Relaxed structures: V2WSi6

One point defect at a time was put into V2WSi6: V-on-Si antisite (10-fold site); W-on-V antisite; W vacancy. The perfect cell has 36 atoms. Its lattice was held, and the atoms relaxed.

A neutral V-on-Si antisite (10-fold site) in V2WSi6 (C222), 36-atom cell, relaxed in r2SCAN:
36
Lattice="-4.5804 0 6.3673 4.5804 0 6.3673 4.5804 7.9062 0" pbc="T T T"
W 2.29 3.952 0
Si 1.205 0.644 2.137
Si 3.485 4.607 2.141
Si 3.383 7.266 2.143
Si 1.087 3.309 2.158
Si -1.205 0.644 4.231
Si 3.383 0.649 4.201
Si -1.087 3.309 4.209
Si 3.49 3.295 4.207
Si 5.675 4.607 4.226
Si 1.116 4.654 4.217
V 3.451 5.931 4.208
Si 1.193 7.247 4.215
Si 5.778 7.266 4.225
V 1.139 1.978 4.253
W 0.005 0.002 6.385
Si -2.29 1.264 6.367
Si 2.29 1.295 6.367
Si -0.006 2.662 6.361
Si 4.586 2.662 6.374
W 2.29 3.938 6.367
Si 0.012 5.269 6.374
Si 4.568 5.269 6.36
V 2.29 6.484 6.367
Si 6.871 6.613 6.367
Si 1.198 0.649 8.533
V -1.155 1.99 8.48
V 3.441 1.978 8.482
Si 1.09 3.295 8.527
Si 3.464 4.654 8.518
V 1.13 5.931 8.526
V 5.746 5.928 8.473
Si 3.388 7.247 8.519
V 1.155 1.99 10.622
V 3.415 5.928 10.629
W -0.005 0.002 12.716

A neutral V-on-Si antisite (10-fold site) in V2WSi6 (C222), 36-atom cell, relaxed in PBEsol:
36
Lattice="-4.5735 0 6.3637 4.5735 0 6.3637 4.5735 7.8944 0" pbc="T T T"
W 2.287 3.947 0
Si 1.197 0.648 2.138
Si 3.479 4.604 2.14
Si 3.383 7.252 2.141
Si 1.091 3.299 2.156
Si -1.197 0.648 4.225
Si 3.383 0.65 4.198
Si -1.091 3.299 4.207
Si 3.479 3.287 4.205
Si 1.117 4.646 4.212
Si 5.668 4.604 4.224
V 3.441 5.922 4.207
Si 1.194 7.233 4.216
Si 5.764 7.252 4.222
V 1.139 1.975 4.252
W 0.001 0 6.382
Si -2.287 1.262 6.364
Si 2.287 1.297 6.364
Si -0.005 2.656 6.358
Si 4.579 2.656 6.37
W 2.287 3.934 6.364
Si 0.017 5.266 6.369
Si 4.556 5.266 6.358
V 2.287 6.48 6.364
Si 6.86 6.6 6.364
Si 1.19 0.65 8.529
V -1.153 1.987 8.475
V 3.435 1.975 8.475
Si 1.095 3.287 8.522
Si 3.456 4.646 8.516
V 1.132 5.922 8.52
V 5.738 5.918 8.469
Si 3.38 7.233 8.512
V 1.153 1.987 10.616
V 3.41 5.918 10.622
W -0.001 0 12.709

A neutral W-on-V antisite in V2WSi6 (C222), 36-atom cell, relaxed in r2SCAN:
36
Lattice="-4.5804 0 6.3673 4.5804 0 6.3673 4.5804 7.9062 0" pbc="T T T"
Si 1.208 0.622 2.122
Si 1.082 3.331 2.122
Si 3.485 4.609 2.152
Si 3.386 7.25 2.152
Si -1.211 0.644 4.214
Si 3.501 3.309 4.214
Si 1.099 4.64 4.213
Si 5.676 4.609 4.213
V 3.435 5.93 4.25
Si 1.194 7.25 4.213
Si 5.771 7.219 4.213
W 1.145 1.977 4.25
Si -2.287 1.301 6.365
Si 2.307 1.277 6.403
Si -0.017 2.676 6.403
Si 4.577 2.652 6.365
W 2.29 3.961 6.369
W 6.87 3.956 6.364
Si -0.002 5.251 6.367
Si 4.577 5.253 6.367
Si 2.294 6.607 6.367
Si 6.872 6.608 6.367
W 0.001 7.903 6.364
W 4.58 7.898 6.369
Si 1.186 0.658 8.524
V -1.14 1.971 8.488
V 3.43 1.982 8.488
Si 1.104 3.295 8.524
Si 3.481 4.613 8.52
V 1.145 5.927 8.48
V 5.725 5.932 8.48
Si 3.39 7.246 8.52
Si -1.162 0.638 10.579
V 1.145 1.977 10.621
Si 3.452 3.315 10.579
V 3.435 5.93 10.619

A neutral W-on-V antisite in V2WSi6 (C222), 36-atom cell, relaxed in PBEsol:
36
Lattice="-4.5735 0 6.3637 4.5735 0 6.3637 4.5735 7.8944 0" pbc="T T T"
Si 1.202 0.623 2.121
Si 1.085 3.324 2.121
Si 3.475 4.605 2.151
Si 3.385 7.236 2.151
Si -1.206 0.645 4.211
W 1.143 1.974 4.248
Si 3.493 3.302 4.211
Si 1.101 4.635 4.211
Si 5.67 4.605 4.211
V 3.43 5.921 4.248
Si 1.19 7.237 4.211
Si 5.759 7.206 4.211
Si -2.283 1.301 6.361
Si 2.304 1.278 6.4
Si 4.57 2.646 6.361
Si -0.018 2.669 6.4
W 2.287 3.954 6.366
W 6.86 3.95 6.36
Si -0.002 5.245 6.363
Si 4.57 5.247 6.363
Si 2.29 6.595 6.363
Si 6.862 6.596 6.363
W 0.001 7.892 6.36
W 4.574 7.888 6.366
Si 1.181 0.659 8.52
V -1.14 1.968 8.483
V 3.427 1.979 8.483
Si 1.105 3.288 8.52
Si 3.473 4.609 8.515
V 1.143 5.918 8.474
V 5.717 5.924 8.474
Si 3.387 7.233 8.515
Si -1.158 0.64 10.573
V 1.143 1.974 10.615
Si 3.444 3.308 10.573
V 3.43 5.921 10.613

A neutral W vacancy in V2WSi6 (C222), 36-atom cell, relaxed in r2SCAN:
{"group": "F222", "cell": {"a": 9.161, "b": 12.735, "c": 15.812}, "sites": [["Si", "8g", 0, 0, 0.1639], ["Si", "8g", 0, 0, 0.3318], ["Si", "16k", 0.1166, 0.1629, 0.959], ["Si", "16k", 0.1188, 0.1679, 0.2916], ["Si", "16k", 0.1192, 0.1687, 0.7923], ["Si", "16k", 0.1329, 0.1703, 0.46], ["Si", "16k", 0.2457, 0.0022, 0.0807], ["V", "16k", 0.1237, 0.1671, 0.1254], ["V", "16k", 0.1277, 0.1655, 0.6246], ["W", "4b", 0, 0, 0.5], ["W", "8i", 0.25, 0.0005, 0.75]]}

A neutral W vacancy in V2WSi6 (C222), 36-atom cell, relaxed in PBEsol:
{"group": "F222", "cell": {"a": 9.147, "b": 12.727, "c": 15.789}, "sites": [["Si", "8g", 0, 0, 0.1635], ["Si", "8g", 0, 0, 0.332], ["Si", "16k", 0.1167, 0.1626, 0.9589], ["Si", "16k", 0.1192, 0.1679, 0.2918], ["Si", "16k", 0.1197, 0.1688, 0.7924], ["Si", "16k", 0.1323, 0.1704, 0.4599], ["Si", "16k", 0.246, 0.0024, 0.081], ["V", "16k", 0.1239, 0.1671, 0.1254], ["V", "16k", 0.1277, 0.1655, 0.6245], ["W", "4b", 0, 0, 0.5], ["W", "8i", 0.25, 0.0005, 0.75]]}
